Relaxed structures: P21/c MoO2(10-1) on Fdd2 Sr3P4(010)

3 cells of MoO2(10-1) on 2 of Sr3P4(010), with [101] along [001]; the film is strained by +4.8% and −2.2% in the plane and −0.9% along its normal. The learned potential PET-MAD placed the film on the substrate, for up to three pairs of terminations. DFT then relaxed up to 6 Å on each side of the interface, with the rest of the substrate held and the rest of the film rigid, and the same atoms of each slab alone.

The interface (30 Mo, 60 O, 48 P and 36 Sr atoms), relaxed in r2SCAN+rVV10:
174
Lattice="5.837 0 0 0 14.2711 0 0 0 51.2" pbc="T T F"
Sr 5.723 0.204 6.824
P 2.808 1.28 6.802
Sr 2.804 7.339 6.824
P 5.727 8.416 6.802
P 1.488 4.746 8.015
P 4.407 11.881 8.015
P 1.476 2.476 8.114
P 4.395 9.612 8.114
Sr 4.351 3.476 8.302
Sr 1.432 10.611 8.302
P 2.854 5.839 9.453
P 5.773 12.974 9.453
Sr 5.805 7.068 9.563
Sr 2.886 14.204 9.563
Sr 1.475 3.547 11.047
Sr 4.394 10.682 11.047
P 4.332 2.248 11.15
P 1.413 9.384 11.15
Sr 5.815 0 12.483
P 2.909 1.151 12.463
P 5.828 5.984 12.503
Sr 2.897 7.136 12.483
P 5.828 8.287 12.463
P 2.909 13.12 12.503
P 1.404 4.876 13.819
P 4.322 12.012 13.819
Sr 4.386 3.6 13.901
Sr 1.467 10.736 13.901
Sr 2.927 0.033 15.404
Sr 0.008 7.168 15.404
P 5.782 1.308 15.486
P 2.863 8.444 15.486
P 4.368 2.417 16.802
Sr 1.438 3.568 16.822
P 4.368 4.719 16.842
P 1.45 9.552 16.802
Sr 4.356 10.703 16.822
P 1.45 11.854 16.842
P 5.782 5.827 18.158
Sr 2.927 7.103 18.24
P 2.863 12.963 18.158
Sr 0.008 14.238 18.24
Sr 4.386 3.535 19.743
Sr 1.467 10.671 19.743
P 1.404 2.259 19.825
P 4.322 9.395 19.825
P 5.828 1.151 21.141
P 2.909 8.287 21.141
Sr 2.897 0 21.161
P 2.909 5.984 21.181
Sr 5.815 7.136 21.161
P 5.828 13.12 21.181
P 4.322 4.876 22.497
P 1.404 12.012 22.497
Sr 1.467 3.6 22.579
Sr 4.386 10.736 22.579
Sr 0.008 0.033 24.082
Sr 2.927 7.168 24.082
P 2.863 1.308 24.164
P 5.782 8.444 24.164
P 1.45 2.417 25.48
Sr 4.356 3.568 25.5
P 1.45 4.719 25.52
P 4.368 9.552 25.48
Sr 1.438 10.703 25.5
P 4.368 11.854 25.52
P 2.839 5.842 26.834
P 5.807 12.939 26.848
Sr 5.818 7.074 26.894
Sr 2.934 14.238 26.859
P 4.317 2.356 28.433
Sr 1.462 3.631 28.436
Sr 4.373 10.672 28.472
P 1.343 9.288 28.664
P 2.89 1.249 29.651
P 5.469 5.989 29.74
Sr 0.035 0.219 29.846
P 5.607 8.154 29.763
P 2.974 13.296 29.788
Sr 2.608 7.123 30.708
Sr 1.5 10.99 31.187
P 0.523 4.46 31.285
P 4.345 12.364 31.322
O 5.588 0.838 32.248
Sr 3.987 2.643 32.264
O 2.691 9.186 32.287
O 5.526 9.832 32.296
O 3.45 5.422 32.485
O 2.705 0.544 32.582
O 0.737 6.897 32.843
Mo 1.708 4.859 33.268
Mo 4.317 13.851 33.254
Mo 5.157 5.566 33.401
Mo 1.04 14.077 33.412
Mo 0.876 8.823 33.492
Mo 4.218 9.256 33.617
O 5.671 3.857 34.036
O 2.546 3.379 34.193
O 2.609 12.938 34.213
O 5.645 12.869 34.414
O 2.637 8.273 34.533
O 1.191 10.494 34.626
O 1.134 1.039 34.768
O 4.223 1.268 34.854
O 5.465 8.315 34.904
O 4.186 10.655 34.871
O 1.169 5.712 34.956
O 4.183 6.042 35.014
Mo 2.521 2.183 35.698
Mo 2.493 11.633 35.703
Mo 5.744 2.084 35.911
Mo 2.492 6.9 35.874
Mo 5.833 11.565 35.87
Mo 5.754 6.829 36.089
O 4.108 3.102 36.706
O 4.111 12.569 36.747
O 1.275 3.205 36.876
O 4.07 7.722 36.928
O 1.304 12.673 36.892
O 2.685 0.808 37.15
O 1.291 7.858 37.089
O 2.678 10.266 37.122
O 2.696 5.516 37.178
O 5.695 0.736 37.282
O 5.702 10.165 37.291
O 5.672 5.4 37.394
Mo 4.014 4.446 38.16
Mo 4.014 9.203 38.16
Mo 4.014 13.96 38.16
Mo 1.466 4.546 38.357
Mo 1.466 9.303 38.357
Mo 1.466 14.06 38.357
O 5.638 3.574 39.203
O 5.638 8.332 39.203
O 5.638 13.089 39.203
O 2.785 3.478 39.394
O 2.785 8.235 39.394
O 2.785 12.992 39.394
O 4.179 1.068 39.56
O 4.179 5.825 39.56
O 4.179 10.582 39.56
O 1.373 1.194 39.743
O 1.373 5.951 39.743
O 1.373 10.708 39.743
Mo 5.535 2.152 40.572
Mo 5.535 6.909 40.572
Mo 5.535 11.666 40.572
Mo 2.976 2.099 40.727
Mo 2.976 6.856 40.727
Mo 2.976 11.613 40.727
O 1.266 3.062 41.633
O 1.266 7.819 41.633
O 1.266 12.576 41.633
O 4.327 3.172 41.773
O 4.327 7.929 41.773
O 4.327 12.686 41.773
O 5.7 0.809 42.029
O 5.7 5.566 42.029
O 5.7 10.323 42.029
O 2.832 0.789 42.236
O 2.832 5.546 42.236
O 2.832 10.303 42.236
Mo 1.283 4.409 42.935
Mo 1.283 9.166 42.935
Mo 1.283 13.923 42.935
Mo 4.434 4.48 43.127
Mo 4.434 9.237 43.127
Mo 4.434 13.994 43.127
O 2.826 3.814 43.95
O 2.826 8.571 43.95
O 2.826 13.328 43.95
O 0.026 4.428 44.385
O 0.026 9.186 44.385
O 0.026 13.943 44.385

The strained slab of P21/c MoO2(10-1) alone (30 Mo and 60 O atoms), relaxed in r2SCAN+rVV10:
90
Lattice="5.837 0 0 0 14.2711 0 0 0 25.6" pbc="T T F"
O 5.433 4.434 6.697
O 5.433 9.191 6.697
O 5.433 13.948 6.697
O 2.638 0.51 7.152
O 2.638 5.267 7.152
O 2.638 10.024 7.152
Mo 1.051 4.529 7.882
Mo 1.051 9.287 7.882
Mo 1.051 14.043 7.882
Mo 4.156 4.59 8.119
Mo 4.156 9.347 8.119
Mo 4.156 14.105 8.119
O 2.615 3.472 8.81
O 2.615 8.229 8.81
O 2.615 12.986 8.81
O 5.596 3.441 9.02
O 5.596 8.198 9.02
O 5.596 12.955 9.02
O 1.144 1.043 9.307
O 1.144 5.8 9.307
O 1.144 10.557 9.307
O 4.17 1.182 9.437
O 4.17 5.939 9.437
O 4.17 10.696 9.437
Mo 2.482 2.136 10.33
Mo 2.482 6.893 10.33
Mo 2.482 11.65 10.33
Mo 5.783 2.1 10.477
Mo 5.783 6.857 10.477
Mo 5.783 11.614 10.477
O 4.095 3.064 11.296
O 4.095 7.821 11.296
O 4.095 12.578 11.296
O 1.284 3.186 11.496
O 1.284 7.943 11.496
O 1.284 12.7 11.496
O 2.667 0.798 11.696
O 2.667 5.555 11.696
O 2.667 10.312 11.696
O 5.682 0.702 11.876
O 5.682 5.459 11.876
O 5.682 10.216 11.876
Mo 3.998 4.459 12.701
Mo 3.998 9.216 12.701
Mo 3.998 13.973 12.701
Mo 1.451 4.559 12.898
Mo 1.451 9.316 12.898
Mo 1.451 14.073 12.898
O 5.623 3.588 13.744
O 5.623 8.345 13.744
O 5.623 13.102 13.744
O 2.77 3.491 13.935
O 2.77 8.248 13.935
O 2.77 13.005 13.935
O 4.164 1.082 14.101
O 4.164 5.839 14.101
O 4.164 10.596 14.101
O 1.358 1.208 14.284
O 1.358 5.965 14.284
O 1.358 10.722 14.284
Mo 5.52 2.165 15.114
Mo 5.52 6.922 15.114
Mo 5.52 11.679 15.114
Mo 2.961 2.113 15.268
Mo 2.961 6.87 15.268
Mo 2.961 11.627 15.268
O 1.25 3.075 16.174
O 1.25 7.832 16.174
O 1.25 12.59 16.174
O 4.312 3.185 16.314
O 4.312 7.942 16.314
O 4.312 12.699 16.314
O 5.684 0.822 16.57
O 5.684 5.579 16.57
O 5.684 10.336 16.57
O 2.817 0.803 16.777
O 2.817 5.56 16.777
O 2.817 10.317 16.777
Mo 1.268 4.423 17.476
Mo 1.268 9.179 17.476
Mo 1.268 13.937 17.476
Mo 4.419 4.494 17.668
Mo 4.419 9.251 17.668
Mo 4.419 14.008 17.668
O 2.811 3.828 18.491
O 2.811 8.585 18.491
O 2.811 13.342 18.491
O 0.011 4.442 18.926
O 0.011 9.199 18.926
O 0.011 13.956 18.926
